Relaxed structures: amorphous SiO2/HfO2 with an oxide layer of 75% Ga and 25% Mg

Each slab has the added oxide between SiO2 below and HfO2 above. Learned potentials melted, quenched and relaxed it. DFT then relaxed only its middle, for up to 12 steps.

A slab (Ga6Hf24Mg2O107Si24), relaxed in r2SCAN:
163
Lattice="10.5 0 0 0 10.5 0 0 0 28" pbc="T T F"
O 3.771 7.743 5.048
O 9.585 5.311 5.152
O 9.933 0.17 5.326
O 9.465 2.635 5.275
O 1.26 6.575 5.325
O 5.697 9.625 5.329
O 1.648 9.165 5.426
O 7.476 1.032 5.689
Si 2.315 7.725 5.744
O 9.752 8.157 5.705
O 6.062 6.858 5.819
Si 5.131 8.196 5.835
Si 10.224 6.617 5.89
Si 9.016 1.282 6.043
O 4.958 1.707 6.025
Si 0.182 9.459 6.042
Si 9.757 3.975 6.08
Si 6.038 0.501 6.152
O 5.662 4.224 6.394
O 0.708 3.971 6.797
Si 4.71 3.021 6.963
O 3.136 3.356 6.991
Si 5.891 5.716 6.993
O 8.655 4.036 7.268
O 2.402 7.455 7.355
O 4.741 8.423 7.406
O 9.818 6.382 7.461
O 0.458 9.829 7.618
O 6.136 0.165 7.711
O 9.345 1.273 7.663
Si 1.774 3.389 7.862
O 4.539 5.926 7.885
O 7.151 5.95 7.982
Si 8.667 5.42 8.102
Si 3.788 7.325 8.161
O 1.317 1.88 8.293
Si 0.189 0.711 8.452
O 5.104 2.772 8.508
O 1.913 4.168 9.287
Si 6.212 10.486 9.292
O 9.036 5.341 9.643
O 3.582 7.653 9.693
O 7.224 9.313 9.735
O 6.754 1.408 9.9
O 4.708 10.132 9.855
O 10.464 0.441 10.018
Si 5.821 2.747 9.962
O 6.456 4.214 10.229
O 6.596 6.923 10.649
Si 3.856 8.955 10.587
Si 1.272 4.146 10.797
O 9.06 7.696 10.76
O 0.157 2.945 10.907
Si 7.524 8.247 10.919
O 0.529 5.552 11.037
Si 9.491 6.127 11.05
O 2.416 9.477 11.097
Si 0.052 1.398 11.32
Si 6.633 5.436 11.291
O 4.994 2.445 11.356
O 8.185 5.334 11.897
O 4.691 8.448 11.856
O 2.342 3.876 11.971
O 9.196 1.106 12.17
O 1.317 0.983 12.278
O 7.335 8.973 12.384
O 5.572 5.412 12.484
Si 1.908 9.981 12.55
Si 5.602 2.297 12.858
O 9.924 6.63 12.864
O 0.511 9.157 12.968
O 7.045 2.995 13.133
Mg 8.896 9.919 13.236
O 5.714 0.777 13.384
Hf 5.147 9.391 13.445
Ga 8.569 2.142 13.575
O 3.128 9.896 13.605
Ga 2.698 3.44 13.662
Mg 8.898 5.155 13.666
O 4.543 3.118 13.822
Si 0.037 7.791 13.779
O 9.726 3.491 14.084
Ga 4.875 5.007 14.069
O 3.039 5.117 14.583
O 1.278 7.235 14.602
O 9.211 8.449 14.58
O 8.834 0.776 14.75
O 5.941 8.151 14.737
O 1.922 2.361 14.953
Ga 7.601 7.584 15.038
O 8.597 6.001 15.333
Ga 0.369 3.184 15.421
O 5.855 5.485 15.471
Hf 2.14 6.31 16.104
O 0.993 9.938 16.423
Ga 8.72 0.777 16.572
O 0.661 4.665 16.61
O 7.062 10.136 16.624
O 3.947 10.297 16.648
Hf 2.222 0.902 16.743
O 3.666 7.6 16.666
O 0.002 2.008 16.833
O 4.038 2.311 16.848
O 7.374 2.191 16.851
O 7.358 7.405 16.976
Hf 5.277 6.376 17.095
O 0.509 7.278 17.079
Hf 5.596 0.944 17.192
Hf 9.251 6.407 17.181
O 3.457 5.239 17.405
O 9.178 10.102 17.982
O 5.845 4.785 18.226
O 9.003 4.753 18.203
Hf 0.535 9.053 18.194
Hf 0.17 3.416 18.333
Hf 3.985 3.599 18.32
Hf 3.771 8.988 18.332
Hf 7.358 8.995 18.315
Hf 7.379 3.473 18.385
O 2.174 10.409 18.56
O 2.076 2.722 18.655
O 5.585 10.164 18.695
O 5.656 2.319 18.845
O 5.513 7.661 18.757
O 9.086 7.696 18.816
O 9.083 2.359 18.927
O 2.167 7.834 18.895
O 0.355 3.611 20.476
O 3.86 3.61 20.469
O 7.359 3.611 20.472
O 0.36 8.861 20.486
O 3.862 8.862 20.486
O 7.363 8.864 20.487
O 0.359 1.084 20.673
O 3.859 1.082 20.672
O 7.359 1.083 20.68
O 0.361 6.335 20.673
O 3.861 6.336 20.669
O 7.36 6.338 20.674
Hf 2.11 2.2 20.956
Hf 5.609 2.198 20.957
Hf 9.109 2.201 20.962
Hf 2.111 7.453 20.967
Hf 5.61 7.453 20.966
Hf 9.111 7.454 20.968
Hf 0.359 4.864 22.06
Hf 3.859 4.863 22.054
Hf 7.358 4.862 22.058
Hf 0.359 10.118 22.068
Hf 3.859 10.117 22.069
Hf 7.36 10.115 22.072
O 2.111 3.571 22.425
O 5.608 3.569 22.427
O 9.106 3.571 22.433
O 2.11 8.823 22.44
O 5.611 8.821 22.442
O 9.112 8.823 22.443
O 2.109 0.767 22.49
O 5.606 0.764 22.494
O 9.11 0.766 22.494
O 2.111 6.011 22.487
O 5.607 6.01 22.487
O 9.109 6.011 22.488

A slab (Ga6Hf24Mg2O107Si24), relaxed in r2SCAN:
163
Lattice="10.5 0 0 0 10.5 0 0 0 28" pbc="T T F"
O 0.125 0.099 5.023
O 0.422 7.996 5.08
O 2.744 9.601 5.23
O 8.546 9.056 5.326
O 8.246 1.367 5.447
Si 1.164 9.407 5.488
O 7.656 3.997 5.631
O 8.871 6.288 5.59
Si 9.131 0.048 5.729
Si 9.46 7.758 5.81
O 4.395 0.877 6.179
O 6.388 6.367 6.167
O 4.925 8.612 6.245
Si 7.792 2.586 6.437
Si 7.702 5.45 6.366
Si 3.871 9.848 6.415
O 3.899 6.18 6.887
Si 5.206 7.167 6.927
O 3.931 3.467 6.991
O 6.352 2.299 7.09
O 1.158 9.436 7.1
Si 4.771 2.083 7.223
O 9.624 7.905 7.446
O 9.299 10.493 7.359
O 8.867 2.793 7.648
Si 3.706 4.853 7.823
Si 10.282 9.322 7.906
O 7.91 5.144 7.971
O 3.472 9.816 8.002
O 2.251 5.004 8.521
O 5.641 7.363 8.492
O 4.45 1.598 8.736
Si 8.786 3.986 8.759
O 10.226 4.606 8.964
O 4.934 4.951 8.966
Si 3.734 0.248 9.302
O 10.486 9.469 9.489
Si 1.174 4.549 9.62
Si 5.543 6.296 9.695
O 1.496 3.079 10.147
O 8.105 3.324 10.07
O 2.446 0.718 10.165
O 4.646 9.945 10.363
O 6.936 6.473 10.517
O 8.935 0.784 10.703
O 1.143 5.637 10.795
O 8.423 8.676 10.824
Si 9.598 9.794 10.804
O 4.444 6.529 10.925
Si 2.449 2.121 11.021
Si 8.633 2.299 11.246
O 3.876 2.736 11.281
Si 7.371 7.694 11.55
O 9.884 2.982 11.924
Si 4.928 9.693 11.937
O 6.034 8.528 11.959
Mg 5.529 2.653 12.065
O 0.05 9.724 12.131
O 7.393 2.179 12.304
Si 1.458 5.808 12.341
Si 4.412 5.817 12.355
O 1.765 1.829 12.503
O 5.482 0.564 12.627
O 2.957 5.247 12.639
O 5.658 4.725 12.652
O 1.217 7.315 12.738
O 7.911 7.043 12.912
O 3.654 9.227 12.85
O 0.554 4.835 13.297
Ga 1.935 8.814 13.326
Ga 0.206 2.746 13.513
Ga 7.087 0.77 13.557
O 8.022 9.719 13.643
O 4.826 6.579 13.809
Ga 9.868 10.167 13.782
Ga 2.564 1.237 14.069
O 9.475 1.406 14.192
Si 5.828 5.29 14.273
O 1.39 10.28 14.353
Si 0.023 5.144 14.841
Hf 8.169 7.765 14.757
O 4.099 1.303 14.954
O 1.478 2.445 14.966
O 9.617 6.397 14.982
O 6.916 1.821 15.122
O 9.799 3.709 15.07
O 5.21 4.104 15.08
O 2.36 8.095 15.123
O 6.96 5.908 15.236
Mg 4.453 8.039 15.189
O 9.858 8.997 15.248
O 6.349 8.522 15.506
O 1.447 5.414 15.629
Hf 8.719 2.072 15.997
Hf 5.105 2.43 16.192
Si 2.066 6.804 16.151
Hf 0.849 9.494 16.508
O 3.595 6.733 16.692
O 10.273 0.9 16.871
O 3.37 3.317 16.941
Hf 1.732 2.23 16.952
O 7.83 0.193 17.082
O 2.36 0.281 17.133
O 8.211 3.779 17.072
O 8.262 7.428 17.059
O 1.034 7.537 17.165
Hf 6.904 5.435 17.393
Hf 6.759 8.935 17.427
O 4.809 9.178 17.734
O 5.247 1.275 17.795
O 5.564 4.135 17.939
O 0.459 3.086 18.062
O 5.906 7.015 18.188
O 10.462 9.276 18.37
Hf 3.798 0.266 18.631
Hf 9.109 0.28 18.629
Hf 3.987 7.336 18.647
Hf 9.647 7.339 18.607
Ga 3.88 3.853 18.741
O 0.041 5.66 18.705
Hf 9.424 3.991 18.761
O 2.916 2.125 19.128
O 3.14 5.534 19.137
O 8.032 5.61 19.092
O 8.46 2.102 19.172
O 2.858 8.961 19.21
O 7.99 9.084 19.162
O 4.092 0.321 20.786
O 9.344 0.322 20.797
O 4.092 3.828 20.791
O 9.343 3.825 20.799
O 4.091 7.321 20.788
O 9.344 7.319 20.798
O 1.565 0.321 20.984
O 6.816 0.322 20.987
O 1.562 3.825 20.978
O 6.817 3.823 20.988
O 1.562 7.318 20.984
O 6.816 7.323 20.99
Hf 2.681 2.074 21.266
Hf 7.934 2.072 21.278
Hf 2.682 5.572 21.27
Hf 7.934 5.574 21.282
Hf 2.68 9.07 21.268
Hf 7.932 9.072 21.28
Hf 0.099 0.32 22.379
Hf 5.342 0.321 22.372
Hf 0.1 3.821 22.379
Hf 5.346 3.822 22.375
Hf 0.097 7.319 22.382
Hf 5.341 7.322 22.376
O 4.049 2.073 22.74
O 4.048 5.581 22.749
O 4.049 9.073 22.741
O 1.246 2.074 22.795
O 6.49 2.072 22.799
O 9.303 2.072 22.752
O 1.246 5.567 22.802
O 6.489 5.571 22.803
O 9.301 5.578 22.758
O 1.247 9.069 22.801
O 6.49 9.073 22.804
O 9.305 9.074 22.751

A slab (Ga6Hf24Mg2O107Si24), relaxed in r2SCAN:
163
Lattice="10.5 0 0 0 10.5 0 0 0 28" pbc="T T F"
O 7.008 1.477 5.058
O 7.602 4.289 5.091
O 7.91 9.407 5.144
O 3.692 1.853 5.259
O 8.846 6.849 5.317
O 3.615 4.779 5.359
O 2.352 7.379 5.434
O 5.194 10.15 5.462
O 0.074 8.82 5.667
Si 6.789 10.482 5.703
Si 7.038 2.917 5.828
O 2.514 9.981 5.761
Si 9.007 8.393 5.87
Si 3.836 0.393 6.012
Si 3.943 3.288 6.013
Si 7.943 5.652 5.964
Si 2.973 6.073 6.181
Si 1.629 8.667 6.155
O 6.534 6.389 6.276
O 5.534 3.272 6.369
O 1.665 5.462 6.933
O 8.116 2.613 6.994
O 2.869 3.189 7.243
O 4.109 6.675 7.187
O 8.678 5.124 7.328
O 6.96 10.434 7.324
O 0.127 3.354 7.546
O 8.649 8.45 7.468
O 3.984 0.674 7.618
Si 5.672 6.67 7.607
Si 1.584 4.051 7.711
Si 9.042 3.619 7.842
O 1.655 8.47 7.781
Si 7.398 9.168 8.244
O 6.181 8.06 8.303
O 5.913 5.393 8.575
Si 3.723 0.554 9.159
O 1.746 4.507 9.28
Si 1.449 8.968 9.286
O 10.442 9.477 9.425
O 8.789 3.484 9.463
O 2.414 10.239 9.547
O 3.466 2.06 9.647
O 7.87 9.656 9.702
O 5.016 0.012 10.007
Si 5.406 5.237 10.098
O 3.87 5.79 10.326
O 1.841 7.829 10.342
Si 9.295 10.126 10.339
O 9.495 1.206 10.366
O 5.348 3.679 10.551
Si 2.435 5.047 10.617
Si 9.136 2.709 10.909
Si 4.082 2.757 10.929
O 6.453 6.064 10.969
O 2.874 3.669 11.492
Si 4.878 10.477 11.627
O 10.402 3.367 11.666
O 1.58 5.705 11.829
O 9.433 9.524 11.83
O 7.833 2.481 11.932
O 4.583 1.619 11.981
Ga 2.38 7.983 12.037
O 3.916 9.217 11.963
Si 6.874 6.152 12.523
O 8.43 6.521 12.617
Ga 1.162 4.144 12.848
O 6.031 10.344 12.755
O 1.101 8.805 13.197
Si 10.213 9.714 13.221
O 6.312 4.806 13.295
O 5.917 7.248 13.252
Hf 6.542 2.01 13.436
O 3.246 7.313 13.569
O 10.401 0.737 13.661
Hf 4.87 8.799 13.946
Mg 4.454 5.666 14.006
O 2.899 4.299 14.083
Ga 9.287 7.009 14.121
O 3.609 10.338 14.222
O 0.154 3.693 14.337
O 9.279 8.877 14.338
O 7.779 0.773 14.509
O 4.936 2.648 14.606
O 7.731 3.132 14.71
O 0.531 6.513 14.661
Hf 9.431 2.027 14.885
Hf 1.957 7.993 15.139
Si 3.496 3.214 15.176
Ga 7.042 4.755 15.171
O 2.41 1.956 15.321
O 8.604 5.739 15.279
O 6.134 9.266 15.444
Si 2.84 0.403 15.489
Ga 10.326 4.982 15.617
O 5.509 5.596 15.704
O 1.541 9.919 15.657
O 3.89 8.123 15.871
Hf 7.998 9.763 15.907
O 9.596 0.524 16.458
O 3.535 3.924 16.64
O 9.702 3.102 16.668
O 3.817 0.292 16.82
O 8.918 8.205 16.854
O 1.307 7.766 17.038
Mg 0.193 9.399 17.206
Hf 5.114 9.032 17.314
O 7.197 4.536 17.447
O 10.436 5.325 17.384
Ga 5.681 5.65 17.534
O 7.054 9.8 17.789
Hf 0.099 1.706 17.925
O 6.206 7.398 17.908
O 1.268 0.102 18.275
O 1.759 2.583 18.347
Hf 8.864 4.318 18.38
Hf 3.109 4.126 18.623
Hf 0.573 6.877 18.606
Hf 3.093 0.772 18.745
Hf 8.014 8.17 18.667
O 4.577 5.474 18.936
O 1.864 5.643 19.089
O 9.807 8.965 19.091
O 4.263 9.586 19.052
O 4.187 2.413 19.172
O 9.403 2.525 19.192
O 9.152 6.179 19.178
O 8.221 0.643 20.815
O 2.972 0.66 20.815
O 8.222 4.144 20.809
O 2.972 4.154 20.808
O 8.221 7.646 20.813
O 2.971 7.662 20.812
O 0.251 0.653 21.011
O 5.501 0.651 21.008
O 0.251 4.151 21.011
O 5.501 4.151 21.005
O 0.249 7.655 21.012
O 5.501 7.654 21.006
Hf 4.386 2.401 21.294
Hf 9.637 2.4 21.296
Hf 4.389 5.902 21.29
Hf 9.639 5.9 21.295
Hf 4.384 9.403 21.297
Hf 9.635 9.403 21.299
Hf 6.97 0.646 22.399
Hf 1.721 0.656 22.402
Hf 6.974 4.146 22.395
Hf 1.726 4.153 22.397
Hf 6.972 7.646 22.398
Hf 1.723 7.656 22.399
O 0.576 2.405 22.827
O 3.019 2.409 22.77
O 5.825 2.399 22.822
O 8.266 2.394 22.767
O 0.581 5.905 22.822
O 3.022 5.906 22.763
O 5.828 5.899 22.819
O 8.271 5.89 22.768
O 0.574 9.408 22.828
O 3.017 9.407 22.772
O 5.824 9.399 22.825
O 8.266 9.391 22.773

A slab (Ga6Hf24Mg2O107Si24), relaxed in r2SCAN:
163
Lattice="10.5 0 0 0 10.5 0 0 0 29" pbc="T T F"
O 0.666 5.363 5.449
O 9.705 2.914 5.531
O 2.442 7.147 5.819
O 4.953 0.424 5.89
O 10.183 0.298 5.958
O 7.594 1.298 5.969
O 0.193 8.203 6.055
O 2.316 9.972 6.056
Si 9.18 1.547 6.308
Si 10.303 4.247 6.265
O 4.221 5.457 6.297
Si 0.956 6.766 6.272
O 5.508 2.968 6.425
O 4.506 8.368 6.518
Si 0.749 9.684 6.521
Si 6.073 1.426 6.572
O 6.653 5.391 6.563
Si 3.874 9.891 6.592
O 9.153 5.271 6.723
Si 3.725 6.947 6.755
Si 5.353 4.503 6.942
O 0.578 3.699 7.586
Si 7.882 5.614 7.568
O 9.308 1.839 7.906
O 0.909 6.389 7.872
O 6.154 0.969 8.137
O 7.91 7.113 8.219
O 0.769 9.697 8.155
O 3.804 10.355 8.157
O 3.369 6.848 8.351
O 5.13 4.514 8.563
Si 10.492 2.656 8.681
O 7.689 4.542 8.789
Si 4.909 0.551 9.106
O 1.204 1.643 9.059
Si 2.011 6.292 9.057
Si 0.951 0.095 9.542
Si 6.319 4.717 9.648
O 2.192 4.848 9.78
Si 7.712 7.143 9.819
O 4.396 1.866 9.877
O 9.91 3.392 9.982
O 6.386 6.252 10.216
O 1.544 7.311 10.224
O 7.599 8.656 10.266
O 5.364 9.983 10.25
O 10.107 0.019 10.492
O 9.018 6.487 10.497
O 2.182 10.277 10.589
O 6.226 3.627 10.796
Si 6.693 9.683 11.1
Si 4.959 2.658 11.187
O 7.622 0.489 11.252
Si 2.415 4.415 11.345
Si 10.129 3.381 11.584
O 3.791 3.691 11.616
Si 9.179 0.501 11.755
O 1.222 3.451 11.848
Si 1.613 7.145 11.826
Si 9.274 6.246 12.071
O 9.485 2.039 12.182
O 2.42 5.8 12.21
Si 2.336 10.067 12.207
O 9.431 4.655 12.294
O 5.441 1.744 12.357
O 0.118 7.078 12.422
O 2.502 8.398 12.359
O 6.306 8.873 12.494
O 7.993 6.779 12.88
O 1.083 0.145 12.985
O 3.679 10.444 13.036
O 9.036 10.102 13.113
Mg 4.338 8.56 13.391
Si 7.04 7.835 13.629
Mg 6.523 2.116 13.81
O 5.66 7.224 14.208
Ga 0.039 9.749 14.168
Ga 4.241 0.914 14.598
O 5.949 0.183 14.759
O 0.601 8.182 14.8
O 7.816 8.53 14.834
O 4.944 2.664 14.87
O 7.981 1.996 15.036
O 3.406 8.142 15.025
Hf 7.817 10.431 15.4
O 9.893 0.09 15.687
O 9.378 4.789 15.912
O 3.12 0.578 15.972
Hf 4.79 7.084 16.108
Ga 8.704 3.169 16.246
Hf 1.801 7.798 16.215
O 5.737 5.282 16.297
Ga 5.448 3.46 16.378
O 3.022 6.058 16.58
O 9.936 2.329 17.358
O 7.126 3.412 17.382
O 7.97 10.236 17.406
Ga 9.886 5.494 17.486
O 3.593 8.511 17.511
O 1.063 9.322 17.533
O 0.448 6.982 17.643
Hf 10.075 0.361 17.693
O 5.926 7.439 17.729
O 4.224 3.484 17.775
Hf 2.84 10.46 17.78
O 0.916 4.458 18.115
Hf 6.565 5.438 18.224
Hf 2.856 5.076 18.374
O 8.394 5.925 18.454
O 1.321 1.122 18.552
O 4.181 0.743 18.878
O 4.685 5.871 19.125
Hf 0.586 2.854 19.27
Hf 4.359 7.851 19.325
Hf 0.872 8.082 19.334
O 9.104 1.172 19.419
O 6.519 1.369 19.444
Hf 7.614 10.151 19.377
Hf 4.684 2.464 19.468
O 2.39 6.69 19.457
Ga 7.865 2.695 19.563
O 9.584 9.172 19.655
O 2.615 3.539 19.828
O 6.269 3.914 19.808
O 2.546 9.184 19.813
O 9.401 3.764 19.875
O 5.966 9.105 19.878
O 0.784 2.614 21.517
O 4.287 2.611 21.512
O 7.786 2.615 21.511
O 0.793 7.864 21.498
O 4.287 7.862 21.509
O 7.787 7.865 21.502
O 0.793 5.139 21.701
O 4.29 5.139 21.702
O 7.79 5.142 21.7
O 0.791 10.394 21.695
O 4.292 10.39 21.708
O 7.789 10.392 21.703
Hf 2.541 4.023 21.995
Hf 6.04 4.025 21.991
Hf 9.539 4.027 21.996
Hf 2.539 9.276 21.987
Hf 6.04 9.277 21.993
Hf 9.54 9.28 21.981
Hf 0.789 1.359 23.096
Hf 4.291 1.362 23.097
Hf 7.79 1.363 23.095
Hf 0.793 6.616 23.085
Hf 4.291 6.61 23.092
Hf 7.791 6.615 23.087
O 2.536 0.213 23.516
O 6.043 0.213 23.523
O 9.542 0.215 23.513
O 2.539 2.655 23.471
O 6.038 2.656 23.466
O 9.533 2.659 23.473
O 2.542 5.465 23.517
O 6.041 5.463 23.515
O 9.542 5.47 23.515
O 2.534 7.908 23.462
O 6.043 7.905 23.465
O 9.541 7.91 23.452

A slab (Ga6Hf24Mg2O107Si24), relaxed in r2SCAN:
163
Lattice="10.5 0 0 0 10.5 0 0 0 29" pbc="T T F"
O 6.724 8.22 5.333
O 9.567 7.525 5.354
O 1.742 6.793 5.81
O 4.538 7.1 5.854
Si 8.147 7.855 6.122
Si 0.199 6.823 6.332
Si 5.357 8.448 6.271
O 7.968 3.675 6.503
O 10.166 5.298 6.582
Si 3.17 6.574 6.582
O 4.016 9.436 6.613
O 6.979 1.038 6.795
O 5.403 3.307 6.783
O 3.407 5.007 6.834
O 8.493 9.266 6.904
O 7.877 6.436 6.967
Si 6.842 2.643 7.131
Si 8.683 5.002 7.188
O 6.141 8.973 7.628
Si 7.304 10.127 7.616
Si 4.506 4.257 7.749
O 0.11 7.643 7.734
O 3.148 7.397 7.987
Si 3.329 9.028 8.062
O 1.824 9.548 8.311
O 6.963 2.756 8.741
O 5.345 5.358 8.663
O 3.683 3.305 8.761
O 8.854 4.557 8.761
Si 0.592 8.653 8.898
O 7.638 0.006 9.142
O 9.391 1.949 9.388
O 4.172 9.455 9.377
O 10.077 9.801 9.381
Si 8.359 3.207 9.515
Si 9.039 0.414 9.863
O 0.937 7.702 10.142
Si 5.107 5.863 10.229
Si 3.463 3.411 10.385
O 2.145 4.351 10.581
O 6.543 6.416 10.656
O 4.162 7.176 10.741
Si 4.308 8.848 10.845
O 4.635 4.459 10.946
O 8.956 7.003 11.04
O 8.281 3.483 11.092
O 3.304 1.974 11.193
Si 10.491 7.342 11.4
O 5.762 9.28 11.413
O 9.026 0.248 11.485
O 3.224 9.695 11.743
Si 7.607 6.631 11.838
O 1.066 0.574 11.885
Si 1.608 4.765 12.044
O 0.534 5.975 12.009
Si 2.665 0.745 12.141
O 0.018 8.634 12.365
Si 10.278 10.254 12.437
O 0.983 3.446 12.725
Si 8.013 3.741 12.664
O 7.508 5.284 12.715
O 7.343 7.862 12.883
Si 6.179 8.989 12.955
O 6.924 2.605 13.096
O 2.595 5.231 13.246
O 6.83 10.368 13.627
O 2.958 0.785 13.728
O 4.886 8.422 13.714
O 9.173 3.685 13.795
Mg 3.808 6.628 13.84
O 9.964 10.499 13.993
Si 6.677 1.481 14.23
Mg 3.337 9.455 14.335
Hf 1.189 4.049 14.602
O 2.424 7.793 14.702
O 5.245 1.669 14.845
O 5.025 5.7 14.939
Ga 8.493 10.223 14.959
O 7.861 1.383 15.338
O 2.662 3.17 15.372
O 8.25 5.896 15.379
Ga 8.732 4.011 15.544
O 0.864 5.834 15.576
Hf 3.657 1.58 15.937
Si 1.57 7.242 15.932
O 7.919 8.779 15.871
Ga 9.121 7.347 16
O 10.379 3.354 16.116
Hf 6.28 5.78 16.241
O 3.561 10.058 16.196
O 7.119 3.822 16.366
O 0.245 8.19 16.351
O 2.484 7.248 17.303
O 5.682 7.396 17.512
O 4.759 2.152 17.6
O 2.078 2.055 17.747
O 8.549 7.1 17.745
Hf 3.769 8.911 17.901
Hf 0.511 3.54 18.04
O 2.237 4.62 18.009
O 5.507 4.789 17.972
O 9.082 9.874 18.017
O 5.602 9.959 17.951
O 9.06 4.396 18.125
O 1.875 9.73 18.141
Ga 7.219 3.714 18.246
Hf 7.26 8.748 18.176
Ga 0.219 8.921 18.276
Ga 3.721 3.489 18.532
O 7.289 2.034 18.994
O 0.316 7.296 19.168
Hf 5.405 0.986 19.306
O 0.035 2.049 19.269
Hf 2.113 6.204 19.304
Hf 1.982 0.86 19.381
Hf 9.042 6.026 19.38
Hf 5.496 6.259 19.43
Hf 8.948 0.8 19.465
O 3.783 7.417 19.455
O 7.177 7.433 19.714
O 3.775 10.124 19.703
O 3.698 2.12 19.848
O 0.362 4.867 19.813
O 7.24 4.848 19.851
O 3.814 4.888 19.899
O 0.202 10.111 19.936
O 7.24 10.13 19.868
O 2 0.765 21.517
O 5.511 0.766 21.514
O 9.005 0.772 21.514
O 2.008 6.014 21.509
O 5.503 6.017 21.511
O 9.004 6.019 21.508
O 2.006 3.485 21.705
O 5.504 3.487 21.701
O 9.005 3.492 21.709
O 2.003 8.737 21.706
O 5.504 8.739 21.71
O 9.004 8.742 21.705
Hf 0.256 4.604 21.991
Hf 3.755 4.603 21.992
Hf 7.254 4.606 21.991
Hf 0.254 9.857 21.998
Hf 3.754 9.851 21.997
Hf 7.254 9.857 21.998
Hf 2.004 2.018 23.099
Hf 5.505 2.02 23.096
Hf 9.004 2.019 23.1
Hf 2.003 7.265 23.095
Hf 5.503 7.266 23.098
Hf 9.003 7.269 23.093
O 0.252 0.724 23.474
O 3.756 0.723 23.466
O 7.258 0.725 23.474
O 0.255 3.167 23.523
O 3.755 3.165 23.522
O 7.252 3.168 23.52
O 0.256 5.973 23.463
O 3.754 5.97 23.467
O 7.253 5.974 23.466
O 0.252 8.414 23.522
O 3.751 8.413 23.525
O 7.254 8.415 23.523

A slab (Ga6Hf24Mg2O107Si24), relaxed in r2SCAN:
163
Lattice="10.5 0 0 0 10.5 0 0 0 29" pbc="T T F"
O 8.241 4.316 5.458
O 5.349 4.508 5.591
O 0.232 5.026 5.578
O 10.277 2.437 5.98
O 2.716 5.594 5.992
O 0.695 7.567 6.048
Si 9.689 3.949 6.164
O 0.072 10.287 6.226
Si 6.854 4.629 6.273
O 8.18 1.117 6.42
Si 1.188 6.043 6.395
O 2.595 9.152 6.407
Si 3.985 4.705 6.517
O 5.634 1.477 6.64
Si 0.996 9.025 6.715
Si 9.772 1.103 6.778
O 3.477 3.138 6.755
O 6.851 6.189 6.783
O 5.046 8.304 7.22
Si 7.044 1.832 7.335
O 6.988 3.467 7.425
Si 4.295 1.884 7.452
Si 3.743 9.258 7.556
Si 5.669 6.847 7.722
O 3.729 0.395 7.77
O 9.613 4.097 7.791
O 4.532 5.652 7.767
O 0.929 5.877 8.006
O 0.747 9.041 8.325
O 9.845 1.242 8.43
O 7.288 1.22 8.831
O 4.702 2.615 8.837
Si 10.188 5.199 8.83
O 3.22 8.6 8.949
O 8.946 6.193 9.114
O 6.398 7.083 9.147
Si 1.724 9.12 9.614
Si 10.442 1.147 9.972
Si 7.616 6.383 9.981
O 1.168 0.067 10.15
O 0.384 4.916 10.227
Si 7.446 1.114 10.437
Si 5.04 2.575 10.442
O 0.648 2.458 10.614
O 6.91 5.153 10.724
O 9.025 0.92 10.781
O 1.452 8.079 10.837
O 6.631 2.462 10.853
O 4.524 3.983 10.973
O 7.899 7.53 11.071
O 4.324 1.343 11.207
O 6.574 10.43 11.169
O 4.613 6.478 11.278
Si 0.609 3.852 11.444
Mg 2.666 6.354 11.377
Mg 5.795 8.047 11.41
Si 5.48 5.141 11.587
O 4.343 9.22 11.634
Si 5.054 0.081 11.929
O 1.915 4.468 12.205
O 9.835 3.904 12.406
Si 0.928 8.345 12.482
O 9.795 8.397 12.564
Si 8.389 7.589 12.67
O 1.568 6.926 12.947
O 5.802 5.011 13.122
O 6.908 8.136 13.132
O 1.63 9.598 13.101
O 8.735 6.144 13.266
O 5.338 0.254 13.575
Si 9.355 4.71 13.753
Ga 1.724 5.363 13.929
O 4.252 2.719 14.024
O 8.272 3.803 14.454
Ga 4.824 4.375 14.51
Si 4.508 1.293 14.725
O 0.166 4.944 14.706
Ga 6.342 9.073 14.657
O 3.347 5.596 14.758
Ga 1.789 9.874 14.945
O 8.05 9.403 15.015
O 3.172 0.542 15.14
O 0.055 10.317 15.279
O 5.158 8.198 15.711
Ga 3.511 7.213 15.822
O 2.031 8.232 15.767
O 5.681 1.42 15.857
Si 9.097 10.242 15.912
Hf 7.542 2.913 16.03
O 5.905 4.38 15.951
O 8.522 1.224 16.178
O 8.914 3.624 17.393
O 9.216 9.488 17.392
O 4.046 6.519 17.49
O 1.389 6.359 17.624
O 9.419 6.491 17.739
O 6.628 9.937 17.663
O 1.083 2.877 17.788
O 4.095 2.974 17.75
O 6.562 6.487 17.771
O 4.123 9.948 17.77
O 6.579 2.887 17.853
O 1.198 10.07 17.871
Hf 5.418 1.124 18.023
Hf 0.156 4.74 18.003
Hf 5.49 4.699 17.979
Hf 0.304 8.129 17.971
Hf 5.513 8.257 18.002
Ga 0.505 1.215 18.341
Hf 8.096 9.941 19.148
Hf 2.787 2.978 19.232
Hf 8.085 2.977 19.246
Hf 2.818 6.415 19.197
Hf 8.048 6.477 19.2
Hf 2.807 9.96 19.255
O 9.506 1.236 19.425
O 1.687 4.708 19.447
O 1.752 8.156 19.402
O 6.995 1.156 19.459
O 6.967 4.7 19.462
O 7.002 8.25 19.477
O 4.235 4.812 19.621
O 4.279 8.128 19.638
O 9.576 8.279 19.633
O 1.808 1.232 19.676
O 4.271 1.201 19.691
O 9.528 4.649 19.68
O 3.15 2.968 21.324
O 8.399 2.961 21.325
O 3.148 6.463 21.324
O 8.398 6.465 21.324
O 3.147 9.961 21.323
O 8.398 9.964 21.325
O 0.429 2.962 21.52
O 5.677 2.963 21.522
O 0.427 6.459 21.521
O 5.677 6.465 21.52
O 0.425 9.961 21.521
O 5.678 9.964 21.521
Hf 4.566 1.212 21.805
Hf 9.814 1.213 21.807
Hf 4.563 4.714 21.808
Hf 9.814 4.71 21.808
Hf 4.563 8.214 21.806
Hf 9.813 8.21 21.807
Hf 1.901 2.962 22.911
Hf 7.151 2.962 22.911
Hf 1.901 6.46 22.911
Hf 7.149 6.463 22.91
Hf 1.9 9.961 22.908
Hf 7.151 9.963 22.912
O 0.756 1.212 23.334
O 3.197 1.214 23.276
O 6.005 1.212 23.336
O 8.448 1.216 23.282
O 0.754 4.711 23.337
O 3.197 4.716 23.283
O 6.004 4.714 23.335
O 8.445 4.713 23.279
O 0.756 8.211 23.331
O 3.198 8.212 23.281
O 6.006 8.215 23.334
O 8.449 8.213 23.283
